Relaxed structures from a DFT study of Mo(cyclo[CCHCHCHCH])Cp adsorbed on Mo(321)

They can include metastable forms and reference structures, such as a clean host or a free molecule. Learned potentials proposed many of the starting structures, and made any amorphous part.

A slab (C10H9Mo100), relaxed in rev-vdW-DF2 with the first 45 atoms held:
119
Lattice="13.6343 0 0 -5.9991 12.2436 0 0 0 25" pbc="T T F"
Mo 0 0 6
Mo 2.363 1.36 6
Mo 4.727 2.721 6
Mo 7.09 4.081 6
Mo 9.453 5.442 6
Mo -1.818 6.802 6
Mo 0.545 8.162 6
Mo 2.909 9.523 6
Mo 5.272 10.883 6
Mo 9.271 0.291 6.841
Mo 11.635 1.652 6.841
Mo 0.364 3.012 6.841
Mo 2.727 4.373 6.841
Mo 5.09 5.733 6.841
Mo 7.453 7.093 6.841
Mo -3.818 8.454 6.841
Mo -1.454 9.814 6.841
Mo 0.909 11.175 6.841
Mo 4.908 0.583 7.683
Mo 7.272 1.943 7.683
Mo 9.635 3.304 7.683
Mo -1.636 4.664 7.683
Mo 0.727 6.025 7.683
Mo 3.09 7.385 7.683
Mo 5.454 8.745 7.683
Mo 7.817 10.106 7.683
Mo -3.454 11.466 7.683
Mo 0.545 0.875 8.525
Mo 2.909 2.235 8.525
Mo 5.272 3.595 8.525
Mo 7.635 4.956 8.525
Mo 9.998 6.316 8.525
Mo -1.272 7.677 8.525
Mo 1.091 9.037 8.525
Mo 3.454 10.397 8.525
Mo 5.817 11.758 8.525
Mo 9.817 1.166 9.366
Mo 12.18 2.526 9.366
Mo 0.909 3.887 9.366
Mo 3.272 5.247 9.366
Mo 5.636 6.608 9.366
Mo 7.999 7.968 9.366
Mo -3.272 9.328 9.366
Mo -0.909 10.689 9.366
Mo 1.454 12.049 9.366
Mo 3.1 0.122 10.216
Mo 5.449 1.471 10.211
Mo 7.829 2.835 10.223
Mo 10.176 4.187 10.213
Mo -1.073 5.556 10.2
Mo 1.288 6.915 10.207
Mo 3.644 8.277 10.214
Mo 6.002 9.632 10.217
Mo -5.264 11.001 10.22
Mo 12.392 0.421 11.067
Mo 1.134 1.778 11.066
Mo 3.489 3.142 11.08
Mo 5.854 4.512 11.112
Mo 8.201 5.86 11.08
Mo -3.062 7.219 11.053
Mo -0.69 8.581 11.062
Mo 1.669 9.947 11.072
Mo 4.031 11.309 11.077
Mo 8.009 0.689 11.897
Mo 10.373 2.061 11.92
Mo -0.875 3.425 11.887
Mo 1.507 4.787 11.904
Mo 3.874 6.155 11.93
Mo 6.22 7.523 11.916
Mo 8.565 8.886 11.891
Mo -2.711 10.218 11.884
Mo -0.367 11.578 11.882
Mo 6.026 2.325 12.678
Mo 10.812 5.078 12.707
Mo 3.639 0.986 12.836
Mo -0.508 6.443 12.751
Mo 1.844 7.796 12.756
Mo 4.179 9.157 12.773
Mo 6.529 10.517 12.77
Mo -4.733 11.865 12.755
Mo 8.393 3.728 12.851
Mo 12.936 1.238 13.485
Mo 1.556 2.637 13.501
Mo 8.769 6.678 13.508
Mo -2.542 8.023 13.466
Mo -0.191 9.415 13.486
Mo 2.159 10.82 13.492
Mo 4.543 12.181 13.502
Mo 4.021 3.918 13.621
Mo 6.365 5.348 13.651
Mo 10.953 2.992 14.24
Mo -0.359 4.264 14.241
Mo 1.995 5.633 14.213
Mo 4.345 6.995 14.24
Mo 6.706 8.364 14.215
Mo -4.574 9.66 14.222
Mo -2.244 10.905 14.223
Mo 6.127 0.213 14.28
Mo 8.51 1.516 14.31
C 3.244 2.077 14.981
C 8.439 4.981 15.041
C 3.97 0.739 15.214
Mo 6.329 3.012 15.218
C 9.16 3.632 15.17
H 9.235 5.829 15.23
H 2.182 2.003 15.399
H 3.247 0.036 15.743
C 4.053 3.091 15.785
C 5.155 1.091 16.115
C 7.372 4.96 16.086
H 3.539 3.987 16.161
C 8.483 2.927 16.283
H 6.879 5.869 16.436
H 5.593 0.295 16.743
C 4.946 2.404 16.71
H 8.937 2.086 16.826
C 7.536 3.807 16.913
H 5.024 2.627 17.776
H 7.129 3.681 17.915

A slab (C10H9Mo100), relaxed in rev-vdW-DF2 with the first 45 atoms held:
119
Lattice="13.6343 0 0 -5.9991 12.2436 0 0 0 25" pbc="T T F"
Mo 0 0 6
Mo 2.363 1.36 6
Mo 4.727 2.721 6
Mo 7.09 4.081 6
Mo 9.453 5.442 6
Mo -1.818 6.802 6
Mo 0.545 8.162 6
Mo 2.909 9.523 6
Mo 5.272 10.883 6
Mo 9.271 0.291 6.841
Mo 11.635 1.652 6.841
Mo 0.364 3.012 6.841
Mo 2.727 4.373 6.841
Mo 5.09 5.733 6.841
Mo 7.453 7.093 6.841
Mo -3.818 8.454 6.841
Mo -1.454 9.814 6.841
Mo 0.909 11.175 6.841
Mo 4.908 0.583 7.683
Mo 7.272 1.943 7.683
Mo 9.635 3.304 7.683
Mo -1.636 4.664 7.683
Mo 0.727 6.025 7.683
Mo 3.09 7.385 7.683
Mo 5.454 8.745 7.683
Mo 7.817 10.106 7.683
Mo -3.454 11.466 7.683
Mo 0.545 0.875 8.525
Mo 2.909 2.235 8.525
Mo 5.272 3.595 8.525
Mo 7.635 4.956 8.525
Mo 9.998 6.316 8.525
Mo -1.272 7.677 8.525
Mo 1.091 9.037 8.525
Mo 3.454 10.397 8.525
Mo 5.817 11.758 8.525
Mo 9.817 1.166 9.366
Mo 12.18 2.526 9.366
Mo 0.909 3.887 9.366
Mo 3.272 5.247 9.366
Mo 5.636 6.608 9.366
Mo 7.999 7.968 9.366
Mo -3.272 9.328 9.366
Mo -0.909 10.689 9.366
Mo 1.454 12.049 9.366
Mo 3.092 0.114 10.218
Mo 5.462 1.473 10.223
Mo 7.824 2.839 10.222
Mo 10.184 4.2 10.22
Mo -1.093 5.549 10.189
Mo 1.278 6.915 10.208
Mo 3.649 8.277 10.209
Mo 6.014 9.633 10.222
Mo -5.259 10.995 10.219
Mo 12.396 0.42 11.073
Mo 1.117 1.775 11.08
Mo 3.484 3.134 11.074
Mo 5.849 4.507 11.071
Mo 8.204 5.873 11.07
Mo -3.054 7.229 11.076
Mo -0.709 8.581 11.075
Mo 1.655 9.946 11.07
Mo 4.036 11.305 11.061
Mo 8.028 0.712 11.914
Mo 10.389 2.062 11.902
Mo -0.899 3.429 11.9
Mo 1.446 4.75 11.856
Mo 3.818 6.129 11.862
Mo 6.169 7.5 11.947
Mo 8.585 8.865 11.921
Mo -2.692 10.222 11.933
Mo -0.347 11.611 11.899
Mo 10.718 5.053 12.734
Mo -0.542 6.396 12.694
Mo 1.852 7.786 12.736
Mo 4.182 9.166 12.748
Mo 3.638 0.971 12.779
Mo 5.988 2.355 12.771
Mo 8.351 3.705 12.769
Mo 6.567 10.5 12.787
Mo -4.72 11.871 12.781
Mo 12.886 1.265 13.505
Mo 1.585 2.642 13.479
Mo 4.008 4.002 13.462
Mo 6.338 5.33 13.489
Mo 8.707 6.692 13.462
Mo 2.164 10.789 13.475
Mo 4.532 12.133 13.477
Mo -2.489 8.013 13.62
Mo -0.142 9.401 13.553
Mo 6.169 0.154 14.217
Mo 8.548 1.533 14.226
Mo 10.91 2.878 14.199
Mo 2.001 5.603 14.244
Mo 6.74 8.337 14.244
Mo -4.522 9.698 14.234
Mo -2.175 11.053 14.243
Mo -0.393 4.413 14.316
Mo 4.284 7.021 14.42
Mo 0.165 7.174 15.223
H -3.007 7.315 15.625
H 2.933 9.509 15.661
C 2.358 7.331 15.834
C 3.245 8.489 15.887
H -1.835 4.923 16.025
C -1.969 7.193 16.033
C -1.354 5.896 16.29
C 3.188 6.255 16.38
C 4.517 8.14 16.454
H 2.845 5.236 16.6
C 4.494 6.737 16.73
H 5.305 8.844 16.733
C -1.274 8.16 16.848
H -1.508 9.22 16.903
H 5.286 6.153 17.192
C -0.311 6.096 17.253
C -0.248 7.489 17.553
H 0.323 5.319 17.674
H 0.485 7.962 18.203

A slab (C10H9Mo100), relaxed in rev-vdW-DF2 with the first 45 atoms held:
119
Lattice="13.6343 0 0 -5.9991 12.2436 0 0 0 25" pbc="T T F"
Mo 0 0 6
Mo 2.363 1.36 6
Mo 4.727 2.721 6
Mo 7.09 4.081 6
Mo 9.453 5.442 6
Mo -1.818 6.802 6
Mo 0.545 8.162 6
Mo 2.909 9.523 6
Mo 5.272 10.883 6
Mo 9.271 0.291 6.841
Mo 11.635 1.652 6.841
Mo 0.364 3.012 6.841
Mo 2.727 4.373 6.841
Mo 5.09 5.733 6.841
Mo 7.453 7.093 6.841
Mo -3.818 8.454 6.841
Mo -1.454 9.814 6.841
Mo 0.909 11.175 6.841
Mo 4.908 0.583 7.683
Mo 7.272 1.943 7.683
Mo 9.635 3.304 7.683
Mo -1.636 4.664 7.683
Mo 0.727 6.025 7.683
Mo 3.09 7.385 7.683
Mo 5.454 8.745 7.683
Mo 7.817 10.106 7.683
Mo -3.454 11.466 7.683
Mo 0.545 0.875 8.525
Mo 2.909 2.235 8.525
Mo 5.272 3.595 8.525
Mo 7.635 4.956 8.525
Mo 9.998 6.316 8.525
Mo -1.272 7.677 8.525
Mo 1.091 9.037 8.525
Mo 3.454 10.397 8.525
Mo 5.817 11.758 8.525
Mo 9.817 1.166 9.366
Mo 12.18 2.526 9.366
Mo 0.909 3.887 9.366
Mo 3.272 5.247 9.366
Mo 5.636 6.608 9.366
Mo 7.999 7.968 9.366
Mo -3.272 9.328 9.366
Mo -0.909 10.689 9.366
Mo 1.454 12.049 9.366
Mo 3.103 0.11 10.222
Mo 5.466 1.478 10.223
Mo 7.829 2.84 10.219
Mo 10.171 4.187 10.209
Mo -1.086 5.549 10.212
Mo 1.281 6.915 10.197
Mo 3.653 8.279 10.208
Mo 6.012 9.637 10.218
Mo -5.271 10.995 10.22
Mo 12.392 0.413 11.077
Mo 1.122 1.775 11.068
Mo 3.487 3.146 11.07
Mo 5.849 4.492 11.056
Mo 8.217 5.863 11.078
Mo -3.07 7.224 11.074
Mo -0.705 8.582 11.069
Mo 1.671 9.942 11.06
Mo 4.038 11.307 11.076
Mo 8.021 0.708 11.898
Mo 10.369 2.067 11.905
Mo -0.893 3.383 11.861
Mo 1.474 4.786 11.9
Mo 3.82 6.159 11.895
Mo 6.232 7.506 11.915
Mo 8.595 8.864 11.931
Mo -2.703 10.253 11.899
Mo -0.335 11.584 11.916
Mo 10.765 5.052 12.721
Mo -0.537 6.429 12.725
Mo 3.615 0.993 12.773
Mo 6.002 2.33 12.752
Mo 8.374 3.728 12.832
Mo 1.826 7.776 12.756
Mo 4.207 9.152 12.765
Mo 6.563 10.502 12.784
Mo -4.723 11.856 12.777
Mo 12.894 1.294 13.482
Mo 1.653 2.614 13.489
Mo 3.954 3.972 13.495
Mo 6.241 5.354 13.454
Mo -0.194 9.41 13.474
Mo 2.17 10.759 13.475
Mo 4.529 12.162 13.494
Mo -2.523 8.015 13.571
Mo 8.804 6.641 13.664
Mo 6.191 0.171 14.235
Mo 8.521 1.446 14.245
Mo -0.318 4.245 14.248
Mo 4.322 6.987 14.234
Mo 6.747 8.31 14.23
Mo -4.529 9.673 14.234
Mo -2.175 11.044 14.217
Mo 10.895 3.057 14.313
Mo 1.954 5.671 14.299
C 7.864 4.826 14.953
C 8.758 3.6 15.222
H 6.762 4.584 15.216
Mo -2.076 5.833 15.323
H 0.011 8.164 15.684
H 8.16 2.864 15.843
C 0.3 5.923 15.81
C 8.353 5.959 15.764
C 9.925 4.173 16.043
C -0.333 7.216 16.099
H 7.618 6.535 16.341
C 9.597 5.566 16.407
C -0.342 5.011 16.741
H 10.326 3.526 16.842
H -0.077 3.957 16.877
C -1.262 7.088 17.166
H 9.77 5.927 17.423
C -1.299 5.711 17.534
H -1.835 7.894 17.619
H -1.906 5.27 18.322
